Relaxed structures from a DFT study of Ir(cyclo[CCHCHCHCH])(cod) adsorbed on Ir(211)

They can include metastable forms and reference structures, such as a clean host or a free molecule. Learned potentials proposed many of the starting structures, and made any amorphous part.

A slab (C13H16Ir121), relaxed in rev-vdW-DF2 with the first 60 atoms held:
150
Lattice="13.643 0 0 -2.7286 13.3674 0 0 0 27.5" pbc="T T F"
Ir 6.822 0 6
Ir -0.273 1.337 6
Ir 6.276 2.674 6
Ir -0.819 4.01 6
Ir 5.73 5.347 6
Ir -1.364 6.684 6
Ir 5.184 8.02 6
Ir -1.91 9.357 6
Ir 4.639 10.694 6
Ir -2.456 12.031 6
Ir 2.183 0.446 6.788
Ir 8.732 1.782 6.788
Ir 1.637 3.119 6.788
Ir 8.186 4.456 6.788
Ir 1.091 5.792 6.788
Ir 7.64 7.129 6.788
Ir 0.546 8.466 6.788
Ir 7.094 9.803 6.788
Ir 0 11.139 6.788
Ir 6.549 12.476 6.788
Ir 11.187 0.891 7.575
Ir 4.093 2.228 7.575
Ir 10.642 3.565 7.575
Ir 3.547 4.901 7.575
Ir 10.096 6.238 7.575
Ir 3.002 7.575 7.575
Ir 9.55 8.912 7.575
Ir 2.456 10.248 7.575
Ir 9.004 11.585 7.575
Ir 1.91 12.922 7.575
Ir 0 0 8.363
Ir 6.549 1.337 8.363
Ir -0.546 2.674 8.363
Ir 6.003 4.01 8.363
Ir -1.091 5.347 8.363
Ir 5.457 6.684 8.363
Ir -1.637 8.02 8.363
Ir 4.912 9.357 8.363
Ir -2.183 10.694 8.363
Ir 4.366 12.031 8.363
Ir 9.004 0.446 9.151
Ir 1.91 1.782 9.151
Ir 8.459 3.119 9.151
Ir 1.364 4.456 9.151
Ir 7.913 5.792 9.151
Ir 0.819 7.129 9.151
Ir 7.367 8.466 9.151
Ir 0.273 9.803 9.151
Ir 6.822 11.139 9.151
Ir -0.273 12.476 9.151
Ir 4.366 0.891 9.938
Ir 10.914 2.228 9.938
Ir 3.82 3.565 9.938
Ir 10.369 4.901 9.938
Ir 3.274 6.238 9.938
Ir 9.823 7.575 9.938
Ir 2.729 8.912 9.938
Ir 9.277 10.248 9.938
Ir 2.183 11.585 9.938
Ir 8.732 12.922 9.938
Ir 13.344 1.327 10.713
Ir 6.252 2.673 10.723
Ir 12.801 3.996 10.706
Ir 5.705 5.344 10.73
Ir 12.254 6.676 10.716
Ir 5.164 8.013 10.731
Ir 11.706 9.362 10.705
Ir 4.61 10.685 10.728
Ir 11.158 12.03 10.713
Ir 4.067 13.363 10.72
Ir 2.15 0.439 11.448
Ir 8.694 1.779 11.46
Ir 1.608 3.114 11.451
Ir 8.16 4.454 11.462
Ir 1.066 5.789 11.467
Ir 7.617 7.122 11.464
Ir 0.518 8.457 11.468
Ir 7.063 9.789 11.459
Ir -0.03 11.133 11.451
Ir 6.508 12.466 11.455
Ir 11.183 0.902 12.266
Ir 4.103 2.242 12.257
Ir 10.641 3.58 12.28
Ir 3.561 4.93 12.296
Ir 10.099 6.242 12.273
Ir 2.998 7.572 12.306
Ir 9.554 8.896 12.281
Ir 2.474 10.224 12.296
Ir 9.004 11.574 12.265
Ir 1.92 12.915 12.255
Ir 13.631 -0.001 13.136
Ir 6.541 1.336 13.146
Ir 13.089 2.667 13.125
Ir 12.542 5.314 13.104
Ir 11.98 8.041 13.091
Ir 4.907 9.349 13.147
Ir 11.446 10.697 13.126
Ir 4.359 12.023 13.149
Ir 6.019 4.026 13.158
Ir 5.474 6.686 13.16
Ir 8.973 0.435 13.778
Ir 1.883 1.762 13.775
Ir 8.445 3.114 13.786
Ir 1.352 4.383 13.753
Ir 7.93 5.797 13.801
Ir 0.721 7.109 13.83
Ir 7.361 8.463 13.79
Ir 0.226 9.863 13.756
Ir 6.795 11.131 13.781
Ir -0.311 12.485 13.774
Ir 4.264 0.872 14.494
Ir 10.82 2.173 14.5
Ir 3.73 3.498 14.502
Ir 9.176 10.256 14.504
Ir 2.066 11.612 14.502
Ir 8.622 12.896 14.5
Ir 10.329 4.878 14.604
Ir 3.137 6.175 14.59
Ir 9.811 7.569 14.622
Ir 2.573 8.914 14.591
Ir -1.28 6.726 15.436
C 0.725 7.117 15.976
C 1.806 6.13 16.331
C 1.335 8.444 16.34
H -0.745 4.404 16.562
H 1.577 5.101 16.615
H 0.722 9.3 16.63
C 10.778 4.653 16.677
C 3.007 6.825 16.714
C 2.714 8.269 16.717
H 10.785 3.541 16.771
C 10.059 7.68 16.762
C 12.174 5.172 16.884
H 9.584 8.679 16.863
H 8.196 6.661 16.951
H -1.772 8.792 16.958
C 11.514 7.759 17.1
H 3.825 6.394 17.29
H 3.303 8.985 17.291
H 8.784 4.525 17.427
C 9.177 6.648 17.452
C 9.659 5.178 17.572
C -1.119 5.733 18.263
H -0.022 5.748 18.352
C 11.982 7.165 18.438
H 8.981 7.019 18.478
H 9.989 5.003 18.614
H -0.868 7.81 18.848
H 12.161 5.054 19.057
H 11.157 7.195 19.17

A slab (C13H16Ir121), relaxed in rev-vdW-DF2 with the first 60 atoms held:
150
Lattice="13.643 0 0 -2.7286 13.3674 0 0 0 27.5" pbc="T T F"
Ir 6.822 0 6
Ir -0.273 1.337 6
Ir 6.276 2.674 6
Ir -0.819 4.01 6
Ir 5.73 5.347 6
Ir -1.364 6.684 6
Ir 5.184 8.02 6
Ir -1.91 9.357 6
Ir 4.639 10.694 6
Ir -2.456 12.031 6
Ir 2.183 0.446 6.788
Ir 8.732 1.782 6.788
Ir 1.637 3.119 6.788
Ir 8.186 4.456 6.788
Ir 1.091 5.792 6.788
Ir 7.64 7.129 6.788
Ir 0.546 8.466 6.788
Ir 7.094 9.803 6.788
Ir 0 11.139 6.788
Ir 6.549 12.476 6.788
Ir 11.187 0.891 7.575
Ir 4.093 2.228 7.575
Ir 10.642 3.565 7.575
Ir 3.547 4.901 7.575
Ir 10.096 6.238 7.575
Ir 3.002 7.575 7.575
Ir 9.55 8.912 7.575
Ir 2.456 10.248 7.575
Ir 9.004 11.585 7.575
Ir 1.91 12.922 7.575
Ir 0 0 8.363
Ir 6.549 1.337 8.363
Ir -0.546 2.674 8.363
Ir 6.003 4.01 8.363
Ir -1.091 5.347 8.363
Ir 5.457 6.684 8.363
Ir -1.637 8.02 8.363
Ir 4.912 9.357 8.363
Ir -2.183 10.694 8.363
Ir 4.366 12.031 8.363
Ir 9.004 0.446 9.151
Ir 1.91 1.782 9.151
Ir 8.459 3.119 9.151
Ir 1.364 4.456 9.151
Ir 7.913 5.792 9.151
Ir 0.819 7.129 9.151
Ir 7.367 8.466 9.151
Ir 0.273 9.803 9.151
Ir 6.822 11.139 9.151
Ir -0.273 12.476 9.151
Ir 4.366 0.891 9.938
Ir 10.914 2.228 9.938
Ir 3.82 3.565 9.938
Ir 10.369 4.901 9.938
Ir 3.274 6.238 9.938
Ir 9.823 7.575 9.938
Ir 2.729 8.912 9.938
Ir 9.277 10.248 9.938
Ir 2.183 11.585 9.938
Ir 8.732 12.922 9.938
Ir 6.795 -0.001 10.715
Ir 13.342 1.33 10.723
Ir 6.25 2.672 10.712
Ir 12.799 4.007 10.72
Ir 5.706 5.341 10.712
Ir 12.254 6.684 10.722
Ir 5.159 8.019 10.724
Ir 11.709 9.353 10.726
Ir 4.612 10.693 10.73
Ir 11.162 12.022 10.73
Ir 8.151 4.451 11.448
Ir 2.151 0.433 11.452
Ir 8.701 1.774 11.451
Ir 1.594 3.111 11.453
Ir 1.057 5.791 11.463
Ir 7.608 7.128 11.451
Ir 0.519 8.46 11.462
Ir 7.061 9.804 11.477
Ir -0.024 11.132 11.458
Ir 6.517 12.468 11.47
Ir 4.092 2.232 12.249
Ir 3.549 4.905 12.245
Ir 11.198 0.87 12.287
Ir 10.649 3.56 12.252
Ir 10.101 6.25 12.255
Ir 3.011 7.582 12.277
Ir 9.559 8.938 12.29
Ir 2.454 10.227 12.289
Ir 9.003 11.581 12.293
Ir 1.915 12.913 12.271
Ir 6.53 1.348 13.135
Ir 13.086 2.665 13.146
Ir 5.988 4.012 13.134
Ir 12.546 5.348 13.143
Ir 5.448 6.676 13.132
Ir -2.17 10.695 13.149
Ir 4.355 12.07 13.148
Ir 10.911 13.365 13.134
Ir -1.633 8.029 13.159
Ir 4.912 9.343 13.16
Ir 8.961 0.51 13.761
Ir 1.88 1.773 13.773
Ir 8.422 3.131 13.775
Ir 1.323 4.441 13.773
Ir 7.886 5.772 13.776
Ir 0.799 7.137 13.787
Ir 7.356 8.392 13.758
Ir 0.254 9.799 13.797
Ir 6.746 11.134 13.843
Ir -0.289 12.482 13.783
Ir 4.254 0.906 14.494
Ir 10.805 2.26 14.498
Ir 3.706 3.542 14.49
Ir 10.268 4.883 14.493
Ir 3.165 6.146 14.516
Ir 9.734 7.508 14.5
Ir 2.108 11.595 14.513
Ir 9.165 10.185 14.575
Ir 8.621 12.938 14.563
Ir 2.692 8.911 14.67
H 3.175 7.475 15.634
Ir 4.696 10.865 15.651
C 6.82 11.184 15.933
C 7.862 10.165 16.317
C 7.465 12.492 16.321
H 5.243 8.304 16.385
C 3.379 9.433 16.525
H 9.621 0.005 16.614
H 7.607 9.142 16.593
H 3.334 13.119 16.624
C 9.086 10.825 16.697
H 1.377 11.654 16.705
C 8.838 12.275 16.694
C 4.728 9.115 16.914
C 3.458 12.108 17.031
H 9.457 12.981 17.247
H 1.388 9.4 17.337
H 9.893 10.368 17.271
C 2.177 11.418 17.448
C 2.348 9.898 17.543
C 4.717 11.815 17.623
H 5.421 12.646 17.61
C 5.211 9.39 18.325
H 6.293 9.202 18.359
H 1.807 11.851 18.398
H 2.652 9.585 18.554
C 4.932 10.84 18.778
H 4.758 8.663 19.024
H 4.059 10.882 19.448
H 5.785 11.201 19.372
